Relaxed structures: Pm-3m SrTiO3(100) on F-43m GaAs(100)

2 cells of SrTiO3(100) on 2 of GaAs(100), with [01-1] along [001]; the film is strained by +2.4% and +2.4% in the plane and −1.1% along its normal. The learned potential PET-MAD placed the film on the substrate, for up to three pairs of terminations. DFT then relaxed up to 6 Å on each side of the interface, with the rest of the substrate held and the rest of the film rigid, and the same atoms of each slab alone.

The interface (16 As, 16 Ga, 30 O, 10 Sr and 10 Ti atoms), relaxed in r2SCAN+rVV10:
82
Lattice="3.9949 3.9949 0 -3.9949 3.9949 0 0 0 53.76" pbc="T T F"
Ga -3.994 3.994 6.865
As -0.006 2.286 6.96
As -0.003 5.702 6.96
Ga 1.994 1.995 8.468
Ga 1.993 5.991 8.467
As -2 3.992 9.915
As 1.999 3.991 9.914
Ga 0 0 11.323
Ga 0 3.995 11.323
As 0 1.998 12.735
As 0 5.992 12.735
Ga -1.998 1.998 14.147
Ga 1.998 1.998 14.147
As -1.998 3.995 15.56
As 1.997 3.995 15.56
Ga 0 0 16.972
Ga 0 3.995 16.972
As 0 1.998 18.385
As 0 5.992 18.385
Ga -1.998 1.998 19.797
Ga 1.998 1.998 19.797
As -1.998 3.995 21.21
As 1.997 3.995 21.21
Ga 0 0.003 22.632
Ga 0 3.992 22.611
As 0 2.013 24.034
As -0.001 5.976 24.024
Ga 1.99 5.973 25.449
Ga -1.991 5.973 25.451
As -2.261 3.979 26.885
As 2.259 3.981 26.884
Ga -0.001 3.958 27.577
O 0.003 4.068 29.44
Ti 2.093 4.276 29.649
O 1.992 2.049 29.655
O -2.009 2.054 29.671
Ti -2.128 4.274 29.651
O -0.005 0.134 29.832
Sr -0.027 2.254 31.457
O -1.843 4.074 31.505
O 1.869 4.051 31.501
Sr -0.04 6.14 31.463
O 0.032 0.1 33.363
O -1.986 2.076 33.424
O 2.01 2.079 33.434
Ti -2.073 4.205 33.429
Ti 1.908 4.204 33.436
O 0.026 4.098 33.492
Sr -0.006 2.116 35.349
O -2.003 4.114 35.349
O 1.992 4.114 35.349
Sr -0.006 6.111 35.349
O -0.006 0.119 37.279
O -2.003 2.116 37.279
O 1.992 2.116 37.279
Ti -2.003 4.114 37.279
O -0.006 4.114 37.279
Ti 1.992 4.114 37.279
Sr -0.006 2.116 39.208
O -2.003 4.114 39.208
O 1.992 4.114 39.208
Sr -0.006 6.111 39.208
O -0.006 0.119 41.137
O -2.003 2.116 41.137
O 1.992 2.116 41.137
Ti -2.003 4.114 41.137
O -0.006 4.114 41.137
Ti 1.992 4.114 41.137
Sr 0.03 2.139 42.991
O -2.028 4.097 43.046
O 1.967 4.097 43.046
Sr 0.03 6.134 42.991
O -0.02 0.124 44.984
O -1.987 2.104 44.984
O 2.008 2.104 44.984
O -0.02 4.119 44.984
Ti -1.923 4.163 45.034
Ti 2.072 4.163 45.034
Sr 0.087 2.164 46.661
Sr 0.087 6.159 46.661
O -2.059 4.083 46.9
O 1.935 4.083 46.9

The strained slab of Pm-3m SrTiO3(100) alone (30 O, 10 Sr and 10 Ti atoms), relaxed in r2SCAN+rVV10:
50
Lattice="3.9949 3.9949 0 -3.9949 3.9949 0 0 0 30.72" pbc="T T F"
O 0.071 0.082 6.717
O -1.968 2.04 6.717
O 2.028 2.04 6.717
O 0.071 4.078 6.717
Ti -2.103 4.213 6.789
Ti 1.892 4.213 6.789
Sr -0.068 2.179 8.489
Sr -0.068 6.173 8.489
O -1.961 4.071 8.607
O 2.034 4.071 8.607
O 0.035 0.098 10.539
O -1.983 2.076 10.539
O 2.012 2.076 10.539
O 0.035 4.093 10.539
Ti -2.097 4.205 10.55
Ti 1.898 4.205 10.55
Sr -0.007 2.117 12.457
O -2.004 4.115 12.457
O 1.991 4.115 12.457
Sr -0.007 6.112 12.457
O -0.007 0.12 14.386
O -2.004 2.117 14.386
O 1.991 2.117 14.386
Ti -2.004 4.115 14.386
O -0.007 4.115 14.386
Ti 1.991 4.115 14.386
Sr -0.007 2.117 16.315
O -2.004 4.115 16.315
O 1.991 4.115 16.315
Sr -0.007 6.112 16.315
O -0.007 0.12 18.244
O -2.004 2.117 18.244
O 1.991 2.117 18.244
Ti -2.004 4.115 18.244
O -0.007 4.115 18.244
Ti 1.991 4.115 18.244
Sr 0.029 2.14 20.098
Sr 0.029 6.136 20.098
O -2.029 4.098 20.153
O 1.966 4.098 20.153
O -0.021 0.125 22.091
O -1.988 2.106 22.092
O 2.007 2.106 22.092
O -0.021 4.12 22.091
Ti -1.924 4.165 22.142
Ti 2.071 4.165 22.142
Sr 0.086 2.166 23.769
Sr 0.086 6.161 23.769
O -2.061 4.085 24.008
O 1.934 4.085 24.008

The interface (16 As, 16 Ga, 30 O, 10 Sr and 10 Ti atoms), relaxed in r2SCAN+rVV10:
82
Lattice="3.9949 3.9949 0 -3.9949 3.9949 0 0 0 53.76" pbc="T T F"
Ga -3.994 3.994 6.839
As -0.006 2.286 6.934
As -0.003 5.702 6.933
Ga 1.994 1.995 8.441
Ga 1.993 5.991 8.44
As -2 3.992 9.889
As 1.999 3.991 9.888
Ga 0 0 11.296
Ga 0 3.995 11.296
As 0 1.998 12.709
As 0 5.992 12.709
Ga -1.998 1.998 14.121
Ga 1.998 1.998 14.121
As -1.998 3.995 15.534
As 1.997 3.995 15.534
Ga 0 0 16.946
Ga 0 3.995 16.946
As 0 1.998 18.358
As 0 5.992 18.358
Ga -1.998 1.998 19.771
Ga 1.998 1.998 19.771
As -1.998 3.995 21.183
As 1.997 3.995 21.183
Ga 0 0.016 22.601
Ga 0 3.989 22.59
As 0 2.01 24.021
As 0 5.99 23.985
Ga -1.974 5.965 25.417
Ga 1.973 5.963 25.416
As -2.247 3.986 26.894
As 2.244 3.987 26.896
Ga -0.002 3.799 27.61
O 0.003 3.499 29.482
O 0 7.215 29.716
Sr -2.005 5.607 29.752
Sr 1.964 5.611 29.755
O -0.009 1.476 31.435
O -1.968 3.499 31.536
O 1.98 3.481 31.543
Ti -0.04 7.558 31.471
Ti -0.033 3.566 31.564
O 0.01 5.412 31.616
O -0.003 3.394 33.455
Sr -2.019 5.498 33.502
Sr 1.983 5.501 33.504
O 0.007 7.459 33.481
O -0.006 1.464 35.385
O -2.004 3.461 35.385
Ti -0.006 3.461 35.385
O 1.991 3.461 35.385
O -0.006 5.459 35.385
Ti -0.006 7.456 35.385
O -0.006 3.461 37.314
Sr -2.004 5.459 37.314
Sr 1.991 5.459 37.314
O -0.006 7.456 37.314
O -0.006 1.464 39.243
O -2.004 3.461 39.243
Ti -0.006 3.461 39.243
O 1.991 3.461 39.243
O -0.006 5.459 39.243
Ti -0.006 7.456 39.243
O -0.006 3.461 41.172
Sr -2.004 5.459 41.172
Sr 1.991 5.459 41.172
O -0.006 7.456 41.172
O 0.019 1.499 43.087
Ti -0.102 3.385 43.074
O -1.957 3.477 43.09
O 2.038 3.477 43.09
O 0.019 5.494 43.087
Ti -0.102 7.379 43.074
O 0.04 3.462 45.018
O 0.04 7.457 45.018
Sr -2.075 5.479 45.134
Sr 1.92 5.479 45.134
Ti -0.109 3.557 46.838
Ti -0.109 7.552 46.838
O 0.029 1.399 46.923
O -1.924 3.43 46.91
O 2.071 3.43 46.91
O 0.029 5.394 46.923

The strained slab of Pm-3m SrTiO3(100) alone (30 O, 10 Sr and 10 Ti atoms), relaxed in r2SCAN+rVV10:
50
Lattice="3.9949 3.9949 0 -3.9949 3.9949 0 0 0 30.72" pbc="T T F"
O 0.051 3.489 6.704
O 0.014 7.524 6.704
Sr -2.074 5.401 6.947
Sr 1.942 5.379 6.947
O -0.007 1.482 8.639
O -1.99 3.45 8.615
Ti -0.066 3.397 8.576
O 2.007 3.459 8.638
O -0.018 5.476 8.614
Ti -0.065 7.391 8.576
O 0.007 3.492 10.559
Sr -2.024 5.438 10.62
Sr 1.97 5.438 10.621
O 0.018 7.473 10.559
O -0.004 1.47 12.473
O -2.002 3.467 12.473
Ti -0.004 3.467 12.473
O 1.993 3.467 12.473
O -0.004 5.465 12.473
Ti -0.004 7.462 12.473
O -0.004 3.467 14.402
Sr -2.002 5.465 14.402
Sr 1.993 5.465 14.402
O -0.004 7.462 14.402
O -0.004 1.47 16.332
O -2.002 3.467 16.332
Ti -0.004 3.467 16.332
O 1.993 3.467 16.332
O -0.004 5.465 16.332
Ti -0.004 7.462 16.332
O -0.004 3.467 18.261
Sr -2.002 5.465 18.261
Sr 1.993 5.465 18.261
O -0.004 7.462 18.261
O 0.021 1.505 20.175
Ti -0.1 3.391 20.162
O -1.955 3.483 20.179
O 2.04 3.483 20.179
O 0.021 5.5 20.175
Ti -0.1 7.386 20.162
O 0.042 3.468 22.106
O 0.042 7.463 22.106
Sr -2.073 5.485 22.223
Sr 1.922 5.485 22.223
Ti -0.107 3.564 23.926
Ti -0.107 7.559 23.926
O 0.031 1.406 24.012
O -1.922 3.436 23.998
O 2.073 3.436 23.998
O 0.031 5.401 24.012

The interface (16 As, 16 Ga, 30 O, 10 Sr and 10 Ti atoms), relaxed in r2SCAN+rVV10:
82
Lattice="3.9949 3.9949 0 -3.9949 3.9949 0 0 0 56" pbc="T T F"
As 0.002 5.972 6.559
Ga -1.498 5.989 8.344
Ga 1.494 5.989 8.351
As -1.999 3.994 9.67
As 1.998 3.991 9.672
Ga 0 0.022 11.103
Ga -0.001 3.974 11.102
As 0 1.998 12.518
As 0 5.992 12.518
Ga -1.998 1.998 13.931
Ga 1.998 1.998 13.931
As -1.998 3.995 15.343
As 1.997 3.995 15.343
Ga 0 0 16.756
Ga 0 3.995 16.756
As 0 1.998 18.168
As 0 5.992 18.168
Ga -1.998 1.998 19.58
Ga 1.998 1.998 19.58
As -1.998 3.995 20.993
As 1.997 3.995 20.993
Ga 0 0 22.405
Ga 0 3.995 22.405
As -0.006 1.995 23.825
As 0 5.992 23.808
Ga -1.984 5.992 25.224
Ga 1.976 5.992 25.238
As -1.988 4 26.662
As 1.986 3.985 26.661
Ga -0.002 0.47 27.975
Ga -0.002 3.449 28.006
As -0.064 1.925 29.798
O 3.891 4.04 32.121
O -0.132 4.314 32.122
Sr 2.011 2.244 32.328
Sr -2.137 2.261 32.329
Ti -0.052 0.268 33.99
O -0.098 2.193 33.959
O 1.889 4.208 34.035
Ti -0.05 4.254 33.981
O -2.111 4.207 34.051
O -0.095 6.187 34.121
O -0.116 0.232 35.973
Sr -2.078 2.225 36.013
Sr 1.915 2.225 36.015
O -0.108 4.149 35.978
Ti -0.099 0.207 37.881
O -0.099 2.205 37.881
O -2.097 4.202 37.881
Ti -0.099 4.202 37.881
O 1.898 4.202 37.881
O -0.099 6.2 37.881
O -0.099 0.207 39.81
Sr -2.097 2.205 39.81
Sr 1.898 2.205 39.81
O -0.099 4.202 39.81
Ti -0.099 0.207 41.739
O -0.099 2.205 41.739
O -2.097 4.202 41.739
Ti -0.099 4.202 41.739
O 1.898 4.202 41.739
O -0.099 6.2 41.739
O -0.099 0.207 43.669
Sr -2.097 2.205 43.669
Sr 1.898 2.205 43.669
O -0.099 4.202 43.669
O -0.074 2.24 45.583
Ti -0.195 4.125 45.57
Ti 3.8 4.126 45.57
O -2.05 4.218 45.587
O 1.944 4.218 45.587
O -0.074 6.235 45.583
O -0.053 0.208 47.514
O -0.053 4.203 47.514
Sr -2.168 2.225 47.63
Sr 1.826 2.225 47.63
Ti -0.202 0.303 49.334
Ti -0.202 4.298 49.334
O -0.064 2.14 49.42
O -2.018 4.171 49.406
O 1.977 4.171 49.406
O -0.064 6.135 49.42
